Relaxed surfaces of Ga12O17 (C2/m)

Miller indices refer to the conventional cell with roughly a = 12.2 Å, b = 9.1 Å, c = 11.6 Å, beta = 103.8°. A slab's termination, or an adsorbate's site, needn't be the most stable one. Unless it was free, the lattice is the bulk crystal's, which may come from another functional.

A (100) slab (48 Ga and 68 O atoms), relaxed in r2SCAN with the first 34 atoms held:
116
Lattice="8.9541 0 0 0 11.5709 0 0 0 24.245" pbc="T T F"
O 1.488 1.672 5.784
O 4.473 1.657 5.815
O 7.459 1.672 5.782
O 1.48 4.178 5.821
O 4.473 4.158 5.817
O 7.466 4.179 5.82
O 1.461 7.426 5.809
O 4.473 7.448 5.826
O 7.484 7.424 5.807
O 1.462 9.922 5.828
O 7.486 9.921 5.826
Ga 8.95 8.681 5.921
O 4.474 9.949 5.878
Ga 8.95 2.907 6.045
Ga 2.974 2.889 6.082
Ga 5.973 2.889 6.081
Ga 2.972 8.709 6.103
Ga 5.974 8.707 6.102
Ga 1.262 0.039 6.738
Ga 4.475 0.04 6.72
Ga 7.687 0.039 6.735
Ga 1.477 5.794 6.707
Ga 4.473 5.794 6.681
Ga 7.471 5.794 6.706
O 2.893 0.047 7.726
O 6.057 0.046 7.725
O 2.979 5.818 7.768
O 5.968 5.819 7.767
O 8.951 5.876 7.816
O 8.95 2.824 7.968
O 2.972 2.903 7.987
O 5.974 2.902 7.987
O 2.886 8.653 7.986
O 6.059 8.653 7.986
Ga 1.241 8.671 8.883
Ga 4.473 8.722 8.914
Ga 7.704 8.671 8.883
Ga 1.48 2.912 9.032
Ga 4.473 2.936 9.023
Ga 7.466 2.911 9.032
Ga 2.955 5.754 9.703
Ga 5.992 5.754 9.702
Ga 2.96 11.505 9.679
Ga 5.987 11.505 9.678
Ga 8.95 5.773 9.797
O 1.444 10.311 9.766
O 4.474 10.317 9.789
O 7.503 10.31 9.767
O 4.474 1.308 9.91
O 1.478 4.522 9.894
O 7.468 4.522 9.894
O 4.474 4.554 9.87
O 4.473 7.124 9.868
O 1.459 1.298 9.955
O 7.488 1.298 9.955
O 1.493 7.12 9.968
O 7.453 7.12 9.967
Ga 8.95 11.5 9.969
O 2.976 0.14 11.781
O 5.971 0.14 11.781
O 3.011 5.963 11.793
O 5.937 5.963 11.793
O 8.95 5.953 11.838
Ga 4.474 7.332 11.778
O 8.951 0.136 11.881
Ga 4.474 1.485 11.95
O 2.992 2.738 11.856
O 5.955 2.738 11.856
O 8.951 2.705 11.88
Ga 1.515 1.506 12.046
Ga 7.432 1.506 12.046
O 3.026 8.521 11.98
O 5.921 8.521 11.98
O 8.951 8.515 11.96
Ga 1.51 7.326 12.068
Ga 7.437 7.326 12.068
Ga 2.989 4.349 12.715
Ga 5.958 4.349 12.715
Ga 8.951 4.324 12.725
Ga 8.95 10.11 12.834
Ga 3.23 10.16 12.866
Ga 5.717 10.16 12.866
O 1.497 4.357 13.76
O 4.474 4.44 13.778
O 7.45 4.358 13.76
O 1.583 10.178 13.764
O 7.364 10.178 13.764
O 4.473 1.379 13.933
O 1.492 1.44 13.983
O 7.455 1.44 13.983
O 1.58 7.216 14.022
O 7.367 7.217 14.022
Ga 2.994 1.466 15.043
Ga 5.952 1.466 15.043
Ga 3.21 7.22 15.011
Ga 5.737 7.22 15.011
Ga 8.951 7.221 15.027
Ga 8.95 1.466 15.069
Ga 1.497 10.123 15.647
Ga 7.45 10.123 15.647
Ga 1.496 4.371 15.666
Ga 4.474 4.355 15.702
Ga 7.451 4.371 15.666
Ga 4.473 10.151 15.841
O 2.99 3.083 15.927
O 5.957 3.082 15.927
O 8.951 3.103 15.932
O 8.951 5.604 15.933
O 3.008 8.91 15.922
O 5.938 8.909 15.922
O 8.951 8.882 15.872
O 3.007 11.406 15.947
O 5.939 11.406 15.947
O 8.95 11.383 15.925
O 2.982 5.59 15.967
O 5.966 5.59 15.967
